Relaxed surfaces of Nd2Si2O7 (P21/c)

Miller indices refer to the conventional cell with roughly a = 6.7 Å, b = 6.8 Å, c = 13.0 Å, beta = 108.9°. A slab's termination, or an adsorbate's site, needn't be the most stable one. Unless it was free, the lattice is the bulk crystal's, which may come from another functional.

A (10-1) slab with H2O added as an adsorbate (2 H, 16 Nd, 57 O and 16 Si atoms), relaxed in r2SCAN with the first 25 atoms held:
91
Lattice="6.738 0 0 0 12.4222 0 0 0 28.5335" pbc="T T F"
O 0.54 3.648 6.41
O 2.561 11.083 6.836
O 1.671 1.234 6.857
Si 0.721 2.443 7.442
O 2.876 6.642 7.481
O 4.915 9.545 7.472
Nd 0.721 5.515 7.649
O 0.371 7.93 7.61
O 5.089 5.031 7.709
Si 2.216 12.373 7.703
Nd 2.57 9.059 7.844
O 6.06 1.762 7.982
Si 4.062 6.065 8.411
Si 5.858 8.596 8.387
Nd 5.572 11.678 8.53
O 3.525 0.522 8.572
Nd 4.191 2.966 8.691
O 1.582 3.197 8.681
O 1.14 11.96 8.865
O 4.884 7.382 9.022
O 6.354 9.593 9.575
O 3.493 5.225 9.694
O 3.34 10.202 9.811
O 0.565 5.725 10.007
O 2.007 8.029 10.198
O 5.568 3.495 10.67
Nd 2.622 12.359 10.811
O 3.332 2.274 10.879
O 5.259 12.072 10.874
Nd 1.239 3.611 11.04
Si 1.205 6.823 10.996
Si 2.865 9.204 11.009
O 0.686 1.248 11.12
Nd 4.618 6.13 11.653
O 4.112 8.501 11.726
Si 4.547 2.9 11.783
Si 6.21 0.537 11.882
O 6.713 7.48 11.852
Nd 6.041 9.828 11.905
O 1.89 10.101 11.963
O 2.214 6.167 12.074
O 5.28 1.69 12.629
O 3.946 4.036 12.739
O 0.05 4.666 13.039
O 6.666 11.964 13.072
O 2.806 0.189 13.207
O 1.497 2.567 13.481
O 4.486 10.459 14.005
O 4.865 6.54 14.074
Nd 0.724 6.839 14.108
O 0.031 9.179 14.135
Si 2.277 1.308 14.218
Si 0.576 3.72 14.246
O 2.658 8.147 14.327
Nd 2.128 10.559 14.399
Si 3.898 7.434 15.039
Si 5.547 9.804 15.023
Nd 5.577 0.638 15.124
O 3.472 1.925 15.14
O 6.111 3.043 15.063
Nd 4.116 4.278 15.116
O 1.568 4.636 15.171
O 1.265 0.639 15.298
O 4.79 8.58 15.849
O 6.206 10.899 16
O 3.475 6.402 16.229
O 0.599 7.188 16.413
O 3.472 11.678 16.574
O 1.915 9.53 16.829
O 3.57 3.583 17.311
O 6.175 0.965 17.416
Nd 2.217 1.368 17.392
Si 1.057 8.261 17.539
Nd 1.486 5.202 17.607
Si 2.785 10.684 17.686
O 5.711 5.316 17.785
O 0.703 3.048 17.89
Nd 4.404 7.443 18.199
O 6.501 8.825 18.336
Nd 5.997 11.135 18.299
Si 4.563 4.332 18.422
O 1.679 11.593 18.45
O 2.075 7.474 18.503
O 3.933 9.943 18.547
Si 6.37 2.004 18.726
O 3.55 5.362 19.146
O 5.243 3.096 19.256
O 5.425 0.628 19.67
O 1.009 1.577 19.67
H 0.893 0.798 20.22
H 5.016 0.935 20.484

A (10-1) slab with H2O added as an adsorbate (2 H, 16 Nd, 57 O and 16 Si atoms), relaxed in r2SCAN with the first 25 atoms held:
91
Lattice="6.738 0 0 0 12.4222 0 0 0 28.5335" pbc="T T F"
O 0.54 3.648 6.41
O 2.561 11.083 6.836
O 1.671 1.234 6.857
Si 0.721 2.443 7.442
O 2.876 6.642 7.481
O 4.915 9.545 7.472
Nd 0.721 5.515 7.649
O 0.371 7.93 7.61
O 5.089 5.031 7.709
Si 2.216 12.373 7.703
Nd 2.57 9.059 7.844
O 6.06 1.762 7.982
Si 4.062 6.065 8.411
Si 5.858 8.596 8.387
Nd 5.572 11.678 8.53
O 3.525 0.522 8.572
Nd 4.191 2.966 8.691
O 1.582 3.197 8.681
O 1.14 11.96 8.865
O 4.884 7.382 9.022
O 6.354 9.593 9.575
O 3.493 5.225 9.694
O 3.34 10.202 9.811
O 0.565 5.725 10.007
O 2.007 8.029 10.198
O 5.566 3.498 10.672
Nd 2.614 12.355 10.816
O 3.328 2.267 10.873
O 5.252 12.075 10.867
Nd 1.24 3.616 11.043
Si 1.208 6.822 11.001
Si 2.873 9.2 11.003
O 0.68 1.262 11.094
Nd 4.628 6.134 11.649
O 4.118 8.494 11.719
Si 4.539 2.897 11.774
Si 6.213 0.541 11.859
O 6.72 7.479 11.863
Nd 6.053 9.823 11.917
O 1.899 10.097 11.954
O 2.214 6.163 12.08
O 5.273 1.685 12.618
O 3.922 4.035 12.718
O 6.69 11.973 13.042
O 0.03 4.687 13.055
O 2.744 0.197 13.241
O 1.436 2.575 13.478
O 4.549 10.442 13.95
O 4.88 6.545 14.075
Nd 0.726 6.839 14.133
Si 2.193 1.318 14.242
O 0.069 9.175 14.16
Si 0.53 3.727 14.263
O 2.674 8.124 14.35
Nd 2.163 10.525 14.38
Nd 5.514 0.619 15.049
Si 5.579 9.825 15.029
O 3.439 1.948 15.095
O 6.056 3.071 15.084
Nd 4.069 4.305 15.073
Si 3.928 7.434 15.062
O 1.527 4.62 15.213
O 1.197 0.752 15.391
O 4.821 8.596 15.845
O 6.22 10.937 16.002
O 3.531 6.396 16.253
O 3.39 11.565 16.264
O 0.586 7.118 16.483
O 1.932 9.468 16.842
Nd 2.636 1.345 17.33
O 3.521 3.668 17.273
O 5.29 1.056 17.374
Si 2.865 10.671 17.537
Si 1.097 8.21 17.579
Nd 1.464 5.137 17.681
O 0.764 2.606 18.047
O 5.719 5.257 17.992
Nd 4.503 7.517 18.231
O 1.864 11.68 18.316
O 6.58 8.819 18.397
O 4.059 10.013 18.393
Nd 6.203 11.193 18.36
Si 4.499 4.285 18.482
O 2.128 7.399 18.511
Si 6.142 1.847 18.596
O 5.096 2.961 19.221
O 3.419 5.201 19.252
O 6.419 0.642 19.607
H 3.828 6.278 20.424
O 4.295 7.132 20.678
H 3.666 7.65 21.186

A (10-1) slab with H2O added as an adsorbate (2 H, 16 Nd, 57 O and 16 Si atoms), relaxed in r2SCAN with the first 25 atoms held:
91
Lattice="6.738 0 0 0 12.4222 0 0 0 28.5335" pbc="T T F"
O 0.54 3.648 6.41
O 2.561 11.083 6.836
O 1.671 1.234 6.857
Si 0.721 2.443 7.442
O 2.876 6.642 7.481
O 4.915 9.545 7.472
Nd 0.721 5.515 7.649
O 0.371 7.93 7.61
O 5.089 5.031 7.709
Si 2.216 12.373 7.703
Nd 2.57 9.059 7.844
O 6.06 1.762 7.982
Si 4.062 6.065 8.411
Si 5.858 8.596 8.387
Nd 5.572 11.678 8.53
O 3.525 0.522 8.572
Nd 4.191 2.966 8.691
O 1.582 3.197 8.681
O 1.14 11.96 8.865
O 4.884 7.382 9.022
O 6.354 9.593 9.575
O 3.493 5.225 9.694
O 3.34 10.202 9.811
O 0.565 5.725 10.007
O 2.007 8.029 10.198
O 5.551 3.505 10.689
Nd 2.617 12.36 10.815
O 3.321 2.284 10.891
O 5.25 12.064 10.86
Nd 1.232 3.618 11.027
Si 1.211 6.819 11.002
Si 2.872 9.199 11.004
O 0.676 1.257 11.076
Nd 4.627 6.103 11.669
O 4.115 8.49 11.723
Si 6.216 0.532 11.845
Si 4.533 2.903 11.805
O 6.724 7.476 11.868
Nd 6.043 9.816 11.904
O 1.895 10.106 11.945
O 2.218 6.151 12.074
O 5.27 1.663 12.609
O 3.959 4.025 12.793
O 0.023 4.701 13.019
O 6.704 11.964 13.026
O 2.767 0.218 13.247
O 1.444 2.578 13.434
O 4.519 10.496 13.942
O 4.855 6.559 14.08
Nd 0.701 6.84 14.131
Si 2.19 1.34 14.23
Si 0.518 3.718 14.206
O 0.023 9.185 14.165
O 2.63 8.166 14.293
Nd 2.115 10.553 14.359
Nd 5.49 0.631 15.011
O 6.055 3.014 14.998
Si 3.875 7.466 15.015
Si 5.531 9.847 15.019
O 3.407 1.967 15.134
Nd 4.104 4.315 15.221
O 1.5 4.604 15.172
O 1.174 0.745 15.351
O 4.74 8.633 15.825
O 6.163 10.948 16.013
O 3.416 6.463 16.21
O 3.274 11.481 16.309
O 0.408 7.089 16.479
O 1.82 9.372 16.907
Nd 2.545 1.282 17.324
O 5.573 4.831 17.283
O 5.145 1.043 17.355
O 3.231 3.704 17.457
Nd 1.165 5.007 17.565
Si 0.951 8.122 17.613
Si 2.714 10.61 17.576
O 0.663 2.469 18.037
Nd 4.289 7.548 18.158
O 1.708 11.634 18.329
Si 4.497 4.276 18.375
O 6.44 8.747 18.437
Nd 6.06 11.134 18.363
O 1.967 7.248 18.51
O 3.902 9.967 18.461
Si 6.014 1.785 18.585
O 5.064 2.988 19.197
O 4.051 5.513 19.296
O 6.214 0.581 19.617
O 1.589 4.831 20.007
H 2.532 5.156 20.01
H 1.563 4.001 20.492

A (10-1) slab (16 Nd, 56 O and 16 Si atoms), relaxed in r2SCAN with the first 25 atoms held:
88
Lattice="6.738 0 0 0 12.4222 0 0 0 28.5335" pbc="T T F"
O 0.54 3.648 6.41
O 2.561 11.083 6.836
O 1.671 1.234 6.857
Si 0.721 2.443 7.442
O 2.876 6.642 7.481
O 4.915 9.545 7.472
Nd 0.721 5.515 7.649
O 0.371 7.93 7.61
O 5.089 5.031 7.709
Si 2.216 12.373 7.703
Nd 2.57 9.059 7.844
O 6.06 1.762 7.982
Si 4.062 6.065 8.411
Si 5.858 8.596 8.387
Nd 5.572 11.678 8.53
O 3.525 0.522 8.572
Nd 4.191 2.966 8.691
O 1.582 3.197 8.681
O 1.14 11.96 8.865
O 4.884 7.382 9.022
O 6.354 9.593 9.575
O 3.493 5.225 9.694
O 3.34 10.202 9.811
O 0.565 5.725 10.007
O 2.007 8.029 10.198
O 5.554 3.498 10.681
Nd 2.617 12.36 10.816
O 3.321 2.284 10.887
O 5.253 12.059 10.859
Nd 1.234 3.617 11.022
Si 1.209 6.82 11.002
Si 2.87 9.201 11.005
O 0.677 1.256 11.078
Nd 4.621 6.106 11.673
O 4.112 8.493 11.728
Si 6.216 0.53 11.843
Si 4.535 2.901 11.798
O 6.72 7.478 11.865
Nd 6.04 9.817 11.908
O 1.893 10.106 11.946
O 2.217 6.156 12.075
O 5.265 1.657 12.601
O 3.964 4.026 12.784
O 0.027 4.701 13.008
O 6.705 11.963 13.025
O 2.768 0.215 13.25
O 1.467 2.584 13.432
O 4.517 10.507 13.961
O 4.84 6.557 14.09
Nd 0.693 6.845 14.129
Si 2.197 1.34 14.235
Si 0.516 3.711 14.19
O 0.013 9.185 14.171
O 2.621 8.17 14.308
Nd 2.113 10.557 14.363
Nd 5.499 0.623 15.014
O 6.055 2.985 14.955
Si 3.863 7.462 15.032
Si 5.525 9.843 15.034
O 3.412 1.957 15.147
Nd 4.115 4.303 15.22
O 1.479 4.604 15.175
O 1.178 0.744 15.353
O 4.725 8.635 15.838
O 6.17 10.938 16.029
O 3.392 6.461 16.225
O 3.24 11.438 16.341
O 0.379 7.071 16.46
O 1.85 9.281 17.018
O 5.593 4.703 17.169
Nd 2.542 1.276 17.344
O 5.152 1.044 17.354
O 3.207 3.718 17.462
Nd 1.16 4.985 17.505
Si 0.873 8.067 17.649
Si 2.671 10.599 17.625
O 0.673 2.48 18.053
Nd 4.159 7.606 18.193
Si 4.516 4.29 18.331
O 1.645 11.634 18.326
O 6.361 8.733 18.425
Nd 6.012 11.149 18.387
Si 6.012 1.798 18.593
O 1.816 7.117 18.565
O 3.858 10.024 18.555
O 5.061 3.007 19.178
O 4.172 5.58 19.197
O 6.194 0.594 19.625
